Relaxed structures from a DFT study of these cases:
- (1-ethyl-1,4-cyclohexadiene)(ethylbenzene)ruthenium adsorbed on a full inhibitor layer of trimethoxy(propyl)silane (bound by Si(nPr)(OMe)3 + H* → SiC5H13O2* + CH4O; 2.8 per nm²) on amorphous SiO2 with 4.1 OH per nm²
- the reaction [C5H13O2Si]* + Ru(PhEt)(Et-chd) → [C5H13O2Si]Ru(PhEt)* + Et-chd (Ru(PhEt)(Et-chd) = (1-ethyl-1,4-cyclohexadiene)(ethylbenzene)ruthenium) at a full inhibitor layer of trimethoxy(propyl)silane (bound by Si(nPr)(OMe)3 + H* → SiC5H13O2* + CH4O; 2.8 per nm²) on amorphous SiO2 with 4.1 OH per nm²
- the reaction Ru(PhEt)(Et-chd) → Ru(PhEt)* + Et-chd (Ru(PhEt)(Et-chd) = (1-ethyl-1,4-cyclohexadiene)(ethylbenzene)ruthenium) at a full inhibitor layer of trimethoxy(propyl)silane (bound by Si(nPr)(OMe)3 + H* → SiC5H13O2* + CH4O; 2.8 per nm²) on amorphous SiO2 with 4.1 OH per nm²
- the reaction O-H* + Ru(PhEt)(Et-chd) → O-Ru(PhEt)(Et-chd·H)* (Ru(PhEt)(Et-chd) = (1-ethyl-1,4-cyclohexadiene)(ethylbenzene)ruthenium) at a full inhibitor layer of trimethoxy(propyl)silane (bound by Si(nPr)(OMe)3 + H* → SiC5H13O2* + CH4O; 2.8 per nm²) on amorphous SiO2 with 4.1 OH per nm²
- (1-ethyl-1,4-cyclohexadiene)(ethylbenzene)ruthenium adsorbed on a full inhibitor layer of trimethoxy(propyl)silane (bound by Si(nPr)(OMe)3 + H* → SiC5H13O2* + CH4O; 2.8 per nm²), less one molecule per cell, on amorphous SiO2 with 4.1 OH per nm²
- the reaction O-H* + Ru(PhEt)(Et-chd) → O-Ru(PhEt)(Et-chd·H)* (Ru(PhEt)(Et-chd) = (1-ethyl-1,4-cyclohexadiene)(ethylbenzene)ruthenium) at a full inhibitor layer of trimethoxy(propyl)silane (bound by Si(nPr)(OMe)3 + H* → SiC5H13O2* + CH4O; 2.8 per nm²), less one molecule per cell, on amorphous SiO2 with 4.1 OH per nm²
- the reaction [C5H13O2Si]* + Ru(PhEt)(Et-chd) → [C5H13O2Si]Ru(PhEt)* + Et-chd (Ru(PhEt)(Et-chd) = (1-ethyl-1,4-cyclohexadiene)(ethylbenzene)ruthenium) at a full inhibitor layer of trimethoxy(propyl)silane (bound by Si(nPr)(OMe)3 + H* → SiC5H13O2* + CH4O; 2.8 per nm²), less one molecule per cell, on amorphous SiO2 with 4.1 OH per nm²
- the reaction Ru(PhEt)(Et-chd) → Ru(PhEt)* + Et-chd (Ru(PhEt)(Et-chd) = (1-ethyl-1,4-cyclohexadiene)(ethylbenzene)ruthenium) at a full inhibitor layer of trimethoxy(propyl)silane (bound by Si(nPr)(OMe)3 + H* → SiC5H13O2* + CH4O; 2.8 per nm²), less one molecule per cell, on amorphous SiO2 with 4.1 OH per nm²

They can include metastable forms and reference structures, such as a clean host or a free molecule. Learned potentials proposed many of the starting structures, and made any amorphous part.

A slab (C31H70O66RuSi32), relaxed in r2SCAN+rVV10 with the first 34 atoms held:
200
Lattice="12.0481 0 0 -0.1842 12.0409 0 0 0 32.5" pbc="T T F"
H 6.495 8.504 6
H 1.397 2.37 6.221
H 5.891 4.253 6.189
H 11.44 11.547 6.236
O 0.269 11.591 6.618
O 0.771 2.226 6.933
O 8.161 3.645 7.092
H 10.633 4.226 7.212
Si 6.606 3.958 7.436
Si 6.571 8.685 7.449
Si 0.771 0.764 7.654
O 7.192 10.182 7.744
H 2.94 4.14 7.884
Si 9.444 3.98 8.027
O 5.941 2.668 8.148
O 7.549 7.546 8.092
O 5.076 8.57 8.086
O 2.237 0.405 8.21
O 6.488 5.182 8.481
O 9.145 0.083 8.704
O 11.695 0.874 8.784
O 9.067 5.368 8.81
O 3.884 10.753 8.875
O 9.703 2.679 8.951
Si 7.654 6.183 8.968
Si 7.948 10.878 9.001
Si 3.326 0.06 9.347
Si 10.2 1.178 9.301
Si 4.285 9.267 9.312
O 8.806 9.659 9.647
O 2.968 8.441 9.835
O 6.863 11.426 10.101
O 5.329 9.28 10.562
O 2.308 11.819 10.685
Si 3.021 4.302 9.334
O 3.024 5.897 9.478
O 4.475 1.161 9.663
Si 5.368 2.511 9.665
O 4.388 3.742 9.992
O 1.806 3.611 10.158
O 7.293 6.473 10.511
Si 2.848 7.027 10.589
O 6.559 2.618 10.78
O 10.348 1.083 10.901
Si 9.207 9.466 11.211
O 1.407 6.786 11.302
O 10.688 10.012 11.466
O 11.749 3.261 11.566
O 4.127 7.045 11.6
Si 1.32 3.325 11.679
O 9.018 7.951 11.718
Si 7.122 11.468 11.715
O 9.071 3.153 11.844
Si 10.495 2.319 11.934
Si 4.973 8.41 11.921
O 7.975 0.847 12.039
Si 7.607 2.41 11.998
Si 7.656 7.098 11.951
Si 1.999 0.306 12.128
O 8.182 10.337 12.095
O 1.989 1.936 12.211
O 0.307 11.848 12.327
O 6.41 7.988 12.52
O 1.722 4.581 12.656
Si 1.179 6.12 12.774
Si 11.42 10.621 12.771
O 5.915 11.302 12.784
O 3.998 9.278 12.868
O 7.923 5.947 13.027
O 2.741 11.63 13.245
O 0.279 9.387 13.287
O 10.763 1.801 13.425
O 11.729 6.087 13.403
O 7.074 2.761 13.483
H 9.315 3.912 13.557
O 1.934 7.205 13.738
O 10.357 11.242 13.839
Si 3.353 10.303 13.941
Si 1.131 8.509 14.344
Si 5.954 11.313 14.431
Si 10.301 0.683 14.5
O 9.289 4.259 14.46
Si 8.555 5.705 14.498
O 9.665 6.856 14.817
O 8.771 1.059 14.865
Si 7.386 1.927 14.874
Si 11.245 6.537 14.917
O 2.289 9.502 14.872
O 4.517 10.773 14.939
O 6.247 0.777 14.979
O 7.074 10.331 15.049
H 4.502 7.558 15.182
H 3.657 3.553 15.301
O 0.043 7.872 15.362
H 4.661 4.983 15.523
H 2.24 5.567 15.638
H 3.736 1.196 15.69
O 7.438 5.63 15.664
O 11.183 0.771 15.837
O 1.708 1.025 15.93
H 10.251 9.6 15.946
C 3.942 4.326 16.019
O 11.522 5.398 16.005
H 7.044 6.482 15.967
H 7.238 3.832 16.083
O 7.22 2.862 16.162
C 4.85 7.815 16.186
O 6.266 7.995 16.176
Si 7.023 9.433 16.433
C 3.023 0.947 16.473
C 2.71 5.081 16.499
H 4.331 8.714 16.52
H 1.484 3.304 16.589
Si 0.439 0.358 16.718
O 0.355 10.766 16.706
H 4.459 3.837 16.85
H 9.5 4.072 16.834
O 8.507 8.934 16.826
C 9.637 9.796 16.822
H 9.348 10.853 16.822
H 3.071 11.981 16.833
H 4.618 6.998 16.866
C 1.689 4.187 17.208
H 2.991 5.892 17.177
H 3.142 1.656 17.297
H 10.04 2.484 17.373
H 2.144 9.998 17.444
Si 0.07 5.017 17.483
H 5.174 10.655 17.477
H 0.725 8.951 17.575
C 9.845 3.509 17.698
H 10.227 9.603 17.718
C 1.071 9.982 17.653
C 6.202 10.412 17.776
H 5.735 2.092 17.899
H 6.705 11.385 17.86
H 5.679 5.477 18.049
H 10.494 7.334 18.147
H 2.095 3.813 18.155
H 8.143 5.695 18.224
O 11.026 4.087 18.25
C 0.253 0.981 18.45
H 0.165 2.072 18.415
O 0.286 6.363 18.383
H 9.067 3.511 18.461
H 10.193 0.511 18.582
H 0.905 10.338 18.675
C 11.206 7.044 18.928
H 1.172 0.778 19.016
H 7.909 1.659 19.03
C 5.799 2.128 18.979
C 6.14 5.661 19.016
H 3.659 7.787 18.967
H 5.818 8.681 19.024
C 7.601 6.057 19.098
C 6.199 9.703 19.137
C 11.092 0.405 19.2
H 7.783 7.143 19.167
H 3.747 2.763 19.274
H 3.479 5.298 19.274
H 11.564 7.946 19.427
H 11.036 11.369 19.35
H 7.23 9.596 19.488
C 7.03 1.905 19.614
H 10.686 6.416 19.655
C 4.681 2.511 19.761
H 2.206 7.356 19.872
C 3.298 7.355 19.904
H 4.327 10.519 19.859
C 3.83 5.932 20.094
C 5.331 5.871 20.164
C 5.37 10.443 20.179
Ru 6.295 3.931 20.307
C 7.98 5.269 20.335
H 5.743 11.458 20.331
H 10.655 2.152 20.4
H 8.964 4.817 20.419
C 10.862 1.088 20.541
H 3.626 8.009 20.716
C 7.118 2.029 21.032
H 3.405 5.516 21.014
H 10.022 0.64 21.077
H 5.387 9.925 21.141
H 11.747 1.005 21.177
C 4.75 2.541 21.184
H 6.364 7.527 21.228
C 6.048 6.477 21.36
H 8.079 1.906 21.519
C 7.181 5.482 21.489
C 5.971 2.282 21.837
H 3.864 2.79 21.754
H 5.398 6.44 22.239
H 7.548 5.199 22.473
C 6.112 2.319 23.335
H 7.145 2.591 23.568
H 5.233 4.271 23.625
H 5.976 1.3 23.719
H 4.122 2.943 23.967
C 5.159 3.268 24.05
H 5.399 3.322 25.112

A slab (C15H48O66Si32), relaxed in r2SCAN+rVV10 with the first 34 atoms held:
161
Lattice="12.0481 0 0 -0.1842 12.0409 0 0 0 30" pbc="T T F"
H 6.495 8.504 6
H 1.397 2.37 6.221
H 5.891 4.253 6.189
H 11.44 11.547 6.235
O 0.269 11.591 6.618
O 0.771 2.226 6.933
O 8.161 3.645 7.092
H 10.633 4.226 7.212
Si 6.606 3.958 7.436
Si 6.571 8.685 7.449
Si 0.771 0.764 7.654
O 7.192 10.182 7.744
H 2.94 4.14 7.884
Si 9.444 3.98 8.027
O 5.941 2.668 8.148
O 7.549 7.546 8.092
O 5.076 8.57 8.086
O 2.237 0.405 8.21
O 6.488 5.182 8.481
O 9.145 0.083 8.704
O 11.695 0.874 8.784
O 9.067 5.368 8.81
O 3.884 10.753 8.875
O 9.703 2.679 8.951
Si 7.654 6.183 8.968
Si 7.948 10.878 9.001
Si 3.326 0.06 9.346
Si 10.2 1.178 9.301
Si 4.285 9.267 9.312
O 8.806 9.659 9.647
O 2.968 8.441 9.835
O 6.863 11.426 10.101
O 5.329 9.28 10.562
O 2.308 11.819 10.685
Si 3.019 4.301 9.332
O 3.022 5.896 9.472
O 4.474 1.162 9.662
Si 5.366 2.512 9.663
O 4.386 3.743 9.992
O 1.805 3.609 10.155
O 7.302 6.467 10.516
Si 2.85 7.025 10.584
O 6.558 2.62 10.774
O 10.344 1.087 10.902
Si 9.204 9.471 11.213
O 1.409 6.785 11.297
O 10.682 10.023 11.477
O 11.747 3.262 11.564
O 4.131 7.04 11.594
Si 1.319 3.322 11.677
O 9.021 7.955 11.72
Si 7.119 11.473 11.714
O 9.063 3.161 11.843
Si 10.488 2.328 11.93
Si 4.975 8.404 11.918
O 7.967 0.853 12.042
Si 7.601 2.417 11.996
Si 7.664 7.095 11.955
Si 2 0.303 12.13
O 8.177 10.34 12.096
O 1.988 1.934 12.209
O 0.307 11.848 12.335
O 6.412 7.981 12.518
O 1.724 4.578 12.652
Si 1.182 6.118 12.767
Si 11.411 10.631 12.785
O 5.902 11.305 12.771
O 3.997 9.267 12.867
O 7.941 5.954 13.04
O 2.742 11.623 13.245
O 0.259 9.391 13.309
O 10.747 1.817 13.425
O 11.73 6.084 13.392
O 7.054 2.775 13.474
H 9.306 3.897 13.603
O 1.933 7.204 13.733
O 10.347 11.262 13.847
Si 3.353 10.293 13.939
Si 1.129 8.505 14.346
Si 5.944 11.323 14.417
Si 10.271 0.705 14.5
O 9.261 4.247 14.503
Si 8.557 5.708 14.519
O 9.687 6.838 14.843
O 8.738 1.079 14.853
Si 7.35 1.943 14.869
Si 11.266 6.514 14.916
O 2.289 9.496 14.874
O 4.522 10.755 14.935
O 6.215 0.788 14.959
O 7.083 10.358 15.032
O 0.056 7.852 15.369
H 3.807 3.628 15.518
H 4.353 7.486 15.463
H 3.672 1.232 15.641
O 7.431 5.674 15.678
O 11.13 0.816 15.849
H 4.788 5.056 15.818
H 2.362 5.637 15.798
O 1.649 1.08 15.93
H 7.015 6.528 15.935
H 10.231 9.557 15.878
O 11.574 5.357 15.978
H 7.205 3.843 16.065
O 7.168 2.877 16.157
O 6.211 8.049 16.168
C 4.044 4.392 16.262
C 2.978 0.94 16.426
C 4.811 7.862 16.381
Si 7.017 9.462 16.412
Si 0.39 0.393 16.716
H 1.569 3.347 16.661
C 2.782 5.136 16.677
H 4.318 8.793 16.662
O 0.319 10.8 16.668
H 3.012 11.946 16.701
H 9.848 3.102 16.81
O 8.491 8.924 16.793
C 9.641 9.763 16.767
H 9.375 10.826 16.778
H 4.512 3.888 17.112
H 4.677 7.127 17.174
H 3.138 1.586 17.295
C 1.727 4.22 17.306
H 3.018 5.932 17.39
H 9.148 4.565 17.527
Si 0.082 5.02 17.484
H 0.644 8.967 17.514
H 2.053 10.036 17.529
H 5.263 10.828 17.467
H 10.243 9.552 17.649
C 0.966 9.999 17.648
C 9.763 3.684 17.727
C 6.261 10.484 17.763
H 6.861 11.401 17.846
H 10.382 7.264 18.067
O 11.048 4.055 18.221
H 2.082 3.835 18.269
O 0.22 6.401 18.351
H 10.106 0.747 18.497
C 0.202 0.978 18.458
H 0.206 2.072 18.45
H 9.27 3.083 18.492
H 0.711 10.324 18.661
C 11.093 7.021 18.865
H 5.601 8.869 19.044
C 10.959 0.498 19.137
H 1.074 0.677 19.053
C 6.198 9.784 19.125
H 10.775 11.447 19.223
H 11.386 7.946 19.363
H 7.203 9.461 19.414
H 10.597 6.369 19.588
H 4.592 10.982 19.954
C 5.611 10.679 20.209
H 6.204 11.589 20.324
H 10.742 2.212 20.436
C 10.761 1.123 20.512
H 9.827 0.795 20.973
H 11.579 0.854 21.184
H 5.578 10.174 21.176

A slab (C15H48O66Si32), relaxed in r2SCAN+rVV10 with the first 34 atoms held:
161
Lattice="12.0481 0 0 -0.1842 12.0409 0 0 0 30" pbc="T T F"
H 6.495 8.504 6
H 1.397 2.37 6.221
H 5.891 4.253 6.189
H 11.44 11.547 6.235
O 0.269 11.591 6.618
O 0.771 2.226 6.933
O 8.161 3.645 7.092
H 10.633 4.226 7.212
Si 6.606 3.958 7.436
Si 6.571 8.685 7.449
Si 0.771 0.764 7.654
O 7.192 10.182 7.744
H 2.94 4.14 7.884
Si 9.444 3.98 8.027
O 5.941 2.668 8.148
O 7.549 7.546 8.092
O 5.076 8.57 8.086
O 2.237 0.405 8.21
O 6.488 5.182 8.481
O 9.145 0.083 8.704
O 11.695 0.874 8.784
O 9.067 5.368 8.81
O 3.884 10.753 8.875
O 9.703 2.679 8.951
Si 7.654 6.183 8.968
Si 7.948 10.878 9.001
Si 3.326 0.06 9.346
Si 10.2 1.178 9.301
Si 4.285 9.267 9.312
O 8.806 9.659 9.647
O 2.968 8.441 9.835
O 6.863 11.426 10.101
O 5.329 9.28 10.562
O 2.308 11.819 10.685
Si 3.019 4.303 9.331
O 3.029 5.897 9.472
O 4.474 1.161 9.664
Si 5.365 2.513 9.662
O 4.381 3.739 9.993
O 1.798 3.614 10.149
O 7.318 6.462 10.521
Si 2.851 7.025 10.585
O 6.56 2.631 10.768
O 10.347 1.09 10.904
Si 9.199 9.484 11.217
O 1.409 6.777 11.292
O 10.668 10.056 11.484
O 11.749 3.261 11.574
O 4.129 7.044 11.598
Si 1.32 3.326 11.671
O 9.031 7.967 11.724
Si 7.108 11.478 11.719
Si 10.488 2.325 11.941
O 9.065 3.16 11.851
Si 4.983 8.403 11.922
O 7.96 0.86 12.032
Si 7.597 2.424 11.995
Si 7.681 7.095 11.96
Si 1.998 0.306 12.118
O 8.164 10.341 12.101
O 1.993 1.937 12.204
O 0.307 11.86 12.345
O 6.42 7.971 12.516
O 1.734 4.576 12.65
Si 1.188 6.116 12.768
Si 11.402 10.648 12.797
O 5.897 11.319 12.786
O 4.021 9.266 12.887
O 7.985 5.969 13.054
O 2.744 11.618 13.22
O 0.232 9.392 13.312
O 10.75 1.824 13.441
O 11.742 6.073 13.404
O 7.037 2.793 13.463
H 9.31 3.88 13.599
O 1.937 7.215 13.719
Si 3.35 10.299 13.936
O 10.355 11.29 13.869
Si 1.121 8.508 14.336
Si 5.915 11.351 14.436
Si 10.244 0.726 14.523
O 9.284 4.228 14.501
Si 8.583 5.689 14.535
H 1.599 0.881 14.76
O 8.696 1.079 14.812
Si 7.324 1.964 14.864
Si 11.31 6.487 14.945
O 9.723 6.793 14.91
O 2.271 9.511 14.857
O 4.484 10.8 14.949
O 6.181 0.82 14.963
H 1.188 2.592 14.991
O 7.034 10.372 15.068
H 4.42 7.327 15.234
H 2.836 2 15.343
C 1.774 1.758 15.387
O 0.075 7.847 15.376
H 9.849 9.467 15.435
H 2.222 4.534 15.601
H 4.707 4.623 15.737
O 7.437 5.646 15.672
O 11.032 0.868 15.909
H 6.997 6.498 15.906
O 11.692 5.33 15.985
H 7.207 3.864 16.07
O 6.182 7.986 16.081
O 7.174 2.896 16.154
C 4.775 7.75 16.177
H 2.714 6.033 16.335
H 4.226 8.668 16.381
Si 6.93 9.418 16.409
C 2.69 4.949 16.498
C 9.614 9.608 16.487
C 4.104 4.4 16.621
O 1.41 1.492 16.736
H 4.09 3.315 16.749
H 9.531 10.677 16.694
O 0.305 10.982 16.721
H 9.804 3.148 16.845
O 8.412 8.924 16.825
Si 0.13 0.516 17.017
H 4.593 7.036 16.979
H 10.423 9.198 17.085
H 0.982 9.181 17.43
H 2.209 10.472 17.382
H 9.255 4.698 17.508
H 4.621 4.812 17.493
H 5.016 10.522 17.468
Si 0.06 5.149 17.572
C 1.16 10.245 17.592
C 9.788 3.771 17.739
C 1.826 4.633 17.725
C 6.049 10.316 17.769
H 9.092 0.392 17.932
H 1.839 3.553 17.905
H 9.917 7.13 17.927
H 6.514 11.303 17.884
O 11.116 4.02 18.198
O 11.898 6.579 18.34
H 9.245 3.251 18.527
H 2.255 5.107 18.616
H 0.952 10.471 18.643
C 11.7 0.765 18.784
C 10.616 7.032 18.763
H 11.398 1.807 18.924
C 9.22 0.226 19.006
H 5.616 8.577 18.982
H 10.635 10.828 18.98
C 6.068 9.568 19.107
H 10.74 8.013 19.223
H 0.592 0.667 19.342
H 8.315 11.51 19.322
C 10.459 11.844 19.348
H 7.105 9.385 19.407
H 8.963 1.162 19.506
H 10.19 6.347 19.503
H 4.287 10.477 19.941
C 5.335 10.325 20.207
H 5.78 11.311 20.361
H 10.556 11.791 20.437
H 5.368 9.787 21.156

A slab (C15H48O66Si32), relaxed in r2SCAN+rVV10 with the first 34 atoms held:
161
Lattice="12.0481 0 0 -0.1842 12.0409 0 0 0 30" pbc="T T F"
H 6.495 8.504 6
H 1.397 2.37 6.221
H 5.891 4.253 6.189
H 11.44 11.547 6.235
O 0.269 11.591 6.618
O 0.771 2.226 6.933
O 8.161 3.645 7.092
H 10.633 4.226 7.212
Si 6.606 3.958 7.436
Si 6.571 8.685 7.449
Si 0.771 0.764 7.654
O 7.192 10.182 7.744
H 2.94 4.14 7.884
Si 9.444 3.98 8.027
O 5.941 2.668 8.148
O 7.549 7.546 8.092
O 5.076 8.57 8.086
O 2.237 0.405 8.21
O 6.488 5.182 8.481
O 9.145 0.083 8.704
O 11.695 0.874 8.784
O 9.067 5.368 8.81
O 3.884 10.753 8.875
O 9.703 2.679 8.951
Si 7.654 6.183 8.968
Si 7.948 10.878 9.001
Si 3.326 0.06 9.346
Si 10.2 1.178 9.301
Si 4.285 9.267 9.312
O 8.806 9.659 9.647
O 2.968 8.441 9.835
O 6.863 11.426 10.101
O 5.329 9.28 10.562
O 2.308 11.819 10.685
Si 3.019 4.305 9.33
O 3.019 5.898 9.491
O 4.473 1.163 9.663
Si 5.365 2.514 9.664
O 4.382 3.743 9.991
O 1.797 3.606 10.134
O 7.304 6.462 10.52
Si 2.842 7.032 10.596
O 6.55 2.633 10.781
O 10.345 1.086 10.898
Si 9.197 9.469 11.215
O 1.401 6.792 11.313
O 11.74 3.278 11.544
O 10.679 10.005 11.479
O 4.115 7.06 11.616
Si 1.311 3.327 11.655
O 9.01 7.955 11.729
Si 7.116 11.478 11.72
O 9.063 3.168 11.827
Si 10.486 2.335 11.914
Si 4.968 8.422 11.927
O 7.965 0.862 12.023
Si 7.6 2.425 11.998
Si 7.657 7.089 11.964
Si 1.978 0.309 12.113
O 8.176 10.344 12.099
O 1.971 1.939 12.195
O 0.286 11.857 12.292
O 6.403 7.978 12.523
O 1.736 4.572 12.634
Si 1.191 6.107 12.78
Si 11.42 10.628 12.772
O 5.914 11.316 12.797
O 4.004 9.307 12.873
O 7.943 5.956 13.057
O 0.297 9.399 13.281
O 2.69 11.638 13.254
O 10.758 1.823 13.403
O 11.752 6.046 13.432
O 7.079 2.786 13.483
H 9.35 3.881 13.562
O 1.946 7.189 13.747
O 10.378 11.264 13.847
Si 3.333 10.323 13.946
Si 1.143 8.505 14.332
Si 5.919 11.354 14.447
Si 10.285 0.712 14.483
O 9.342 4.235 14.461
Si 8.594 5.668 14.514
O 8.737 1.032 14.796
H 0.923 2.696 14.811
H 4.948 7.509 14.798
Si 7.383 1.942 14.876
Si 11.289 6.51 14.946
O 9.705 6.812 14.864
O 2.293 9.492 14.879
O 4.471 10.835 14.946
O 6.219 0.819 14.975
O 7.005 10.352 15.099
H 2.502 1.939 15.175
O 0.056 7.879 15.352
H 9.621 9.234 15.397
C 1.725 2.614 15.551
H 2.16 3.604 15.696
O 7.5 5.598 15.701
O 11.14 0.873 15.815
C 5.054 7.637 15.877
H 7.156 6.467 16.016
H 7.355 3.825 16.118
O 11.647 5.422 16.08
O 7.275 2.859 16.176
O 6.411 7.962 16.198
H 4.365 8.412 16.218
H 4.802 6.694 16.367
C 9.674 9.551 16.437
Si 6.949 9.5 16.509
H 9.94 10.607 16.474
H 2.183 6.303 16.657
O 0.871 11.532 16.747
O 1.215 2.172 16.801
Si 0.228 0.892 16.975
H 10.442 8.977 16.952
O 8.435 9.337 17.108
H 2.516 10.398 17.17
H 4.853 10.411 17.398
H 2.867 0.069 17.61
Si 0.054 5.72 17.636
C 1.992 11.26 17.579
C 1.839 6.254 17.698
H 9.225 6.608 17.675
C 5.87 10.293 17.784
H 6.24 11.313 17.949
H 1.479 8.367 17.967
H 2.433 5.457 18.164
H 3.155 7.895 18.189
O 11.203 6.938 18.256
H 9.574 11.801 18.278
O 11.768 4.343 18.445
C 2.122 7.593 18.397
C 11.496 0.986 18.645
C 9.821 6.784 18.575
H 1.673 11.024 18.602
H 10.934 1.926 18.677
H 5.503 8.499 18.937
H 10.938 10.906 18.899
H 9.477 7.71 19.033
C 10.395 11.852 18.999
C 5.836 9.528 19.114
H 9.671 5.95 19.266
H 0.24 1.084 19.397
H 6.85 9.451 19.518
C 0.083 4.229 19.814
H 3.897 10.248 19.75
H 1.128 3.92 19.911
C 1.92 7.546 19.905
C 4.919 10.189 20.134
H 0.873 7.364 20.153
H 11.498 3.471 20.275
H 5.248 11.208 20.35
H -0.056 5.172 20.354
H 2.523 6.753 20.357
H 2.213 8.489 20.371
C 9.813 11.964 20.402
H 9.409 0.838 20.506
H 9.163 11.118 20.634
H 4.894 9.635 21.074
H 10.607 11.994 21.154

A slab (C31H70O66RuSi32), relaxed in r2SCAN+rVV10 with the first 34 atoms held:
200
Lattice="12.0481 0 0 -0.1842 12.0409 0 0 0 32.5" pbc="T T F"
H 6.495 8.504 6
H 1.397 2.37 6.221
H 5.891 4.253 6.189
H 11.44 11.547 6.236
O 0.269 11.591 6.618
O 0.771 2.226 6.933
O 8.161 3.645 7.092
H 10.633 4.226 7.212
Si 6.606 3.958 7.436
Si 6.571 8.685 7.449
Si 0.771 0.764 7.654
O 7.192 10.182 7.744
H 2.94 4.14 7.884
Si 9.444 3.98 8.027
O 5.941 2.668 8.148
O 7.549 7.546 8.092
O 5.076 8.57 8.086
O 2.237 0.405 8.21
O 6.488 5.182 8.481
O 9.145 0.083 8.704
O 11.695 0.874 8.784
O 9.067 5.368 8.81
O 3.884 10.753 8.875
O 9.703 2.679 8.951
Si 7.654 6.183 8.968
Si 7.948 10.878 9.001
Si 3.326 0.06 9.347
Si 10.2 1.178 9.301
Si 4.285 9.267 9.312
O 8.806 9.659 9.647
O 2.968 8.441 9.835
O 6.863 11.426 10.101
O 5.329 9.28 10.562
O 2.308 11.819 10.685
Si 3.019 4.309 9.334
O 3.019 5.902 9.501
O 4.474 1.163 9.666
Si 5.371 2.515 9.669
O 4.381 3.741 9.992
O 1.794 3.625 10.149
O 7.288 6.477 10.511
Si 2.839 7.036 10.607
O 6.554 2.64 10.788
O 10.341 1.081 10.901
Si 9.196 9.462 11.214
O 1.404 6.791 11.335
O 10.681 9.999 11.46
O 11.741 3.264 11.562
O 4.111 7.069 11.628
Si 1.308 3.335 11.667
O 9 7.951 11.731
Si 7.12 11.474 11.717
O 9.076 3.152 11.85
Si 10.491 2.315 11.938
Si 4.967 8.431 11.929
O 7.948 0.86 12.027
Si 7.601 2.429 12.016
Si 7.646 7.082 11.962
Si 1.975 0.325 12.103
O 8.192 10.352 12.102
O 1.99 1.953 12.199
O 0.275 11.889 12.255
O 6.4 7.987 12.529
O 1.717 4.573 12.665
Si 11.444 10.633 12.731
Si 1.178 6.11 12.803
O 5.913 11.266 12.782
O 3.99 9.324 12.863
O 7.911 5.919 13.025
O 0.385 9.424 13.17
O 2.675 11.661 13.257
O 10.794 1.788 13.422
O 7.093 2.797 13.496
O 11.737 6.068 13.453
H 9.352 3.93 13.604
O 1.939 7.183 13.778
Si 3.324 10.344 13.936
O 10.428 11.228 13.856
Si 1.146 8.534 14.284
Si 5.918 11.35 14.427
Si 10.293 0.674 14.492
O 9.359 4.307 14.493
Si 8.53 5.701 14.519
O 8.75 1.007 14.764
H 4.433 2.254 14.825
O 9.627 6.903 14.777
H 4.896 7.997 14.766
O 6.258 0.81 14.907
Si 7.417 1.965 14.911
H 1.58 2.347 14.851
Si 11.204 6.62 14.915
O 2.291 9.504 14.867
O 4.457 10.866 14.937
O 6.959 10.345 15.144
H 0.106 3.238 15.333
O -0.019 8.002 15.271
H 4.99 4.593 15.426
H 9.369 9.277 15.399
C 1.102 2.923 15.651
O 7.425 5.745 15.675
C 4.297 2.58 15.845
H 1.71 3.808 15.841
C 4.995 7.733 15.818
O 11.082 0.798 15.88
H 4.828 6.663 15.92
H 7.138 6.64 15.964
O 7.356 2.896 16.161
C 4.56 3.942 16.178
O 11.509 5.635 16.151
O 6.313 8.02 16.287
H 4.241 8.273 16.395
C 9.526 9.572 16.434
H 9.868 10.606 16.459
H 3.74 0.639 16.571
H 2.092 6.521 16.647
Si 6.846 9.557 16.578
O 1.006 11.541 16.627
C 3.939 1.674 16.821
O 1.035 2.168 16.856
H 10.288 8.934 16.877
Si 0.22 0.768 16.991
O 8.329 9.448 17.208
H 0.709 9.585 17.24
H 2.376 10.19 17.32
C 4.369 4.407 17.477
H 4.668 10.182 17.49
C 1.329 10.455 17.477
H 9.336 2.183 17.564
Ru 5.876 2.831 17.649
H 8.582 4.375 17.652
H 4.551 5.444 17.713
Si -0.014 5.924 17.677
C 1.813 6.229 17.667
H 2.258 5.24 17.808
C 5.697 10.251 17.859
H 7.511 0.599 17.971
H 5.875 11.316 18.031
C 3.857 2.107 18.182
H 9.29 6.848 18.16
O 11.338 7.248 18.337
H 9.535 11.757 18.396
C 7.488 1.56 18.476
C 8.754 2.375 18.464
C 4.003 3.486 18.502
O 11.578 4.57 18.462
H 6.868 6.084 18.488
H 3.493 7.325 18.465
H 1.981 8.205 18.516
H 1.186 10.701 18.534
C 8.442 3.872 18.609
C 11.648 0.627 18.732
C 2.42 7.217 18.67
H 10.803 10.602 18.707
H 2.423 0.743 18.809
C 10.017 7.25 18.872
H 11.247 1.608 18.994
H 5.702 8.386 18.953
C 10.421 11.581 19.013
H 4.043 0.205 19.107
C 7.013 4.02 19.069
H 9.74 8.278 19.102
C 3.394 1.083 19.179
C 5.838 9.453 19.167
H 9.35 2.04 19.322
H 9.132 4.33 19.33
C 6.605 5.457 19.348
H 0.459 0.486 19.399
C 6.539 1.805 19.468
H 3.868 3.833 19.518
H 5.52 5.536 19.477
H 6.862 9.552 19.541
H 5.857 1.029 19.796
H 0.916 3.88 19.835
C 11.931 4.243 19.787
H 9.984 6.653 19.785
H 3.821 9.807 19.885
H 11.267 3.448 20.133
C 2.238 6.82 20.128
C 6.748 3.072 20.247
C 4.852 9.874 20.248
H 2.618 5.812 20.317
H 1.183 6.84 20.409
H 11.825 5.093 20.469
C 10.012 11.518 20.479
C 3.246 1.524 20.625
C 7.233 6.018 20.63
H 9.26 10.744 20.647
H 5.027 10.905 20.565
H 2.506 2.321 20.724
H 8.312 5.869 20.655
H 7.041 7.089 20.721
H 9.774 0.429 20.812
H 5.844 3.361 20.79
H 2.77 7.505 20.791
H 4.185 1.884 21.048
H 7.572 3.02 20.982
H 4.938 9.239 21.133
H 10.872 11.296 21.115
H 2.907 0.686 21.238
H 6.816 5.529 21.513
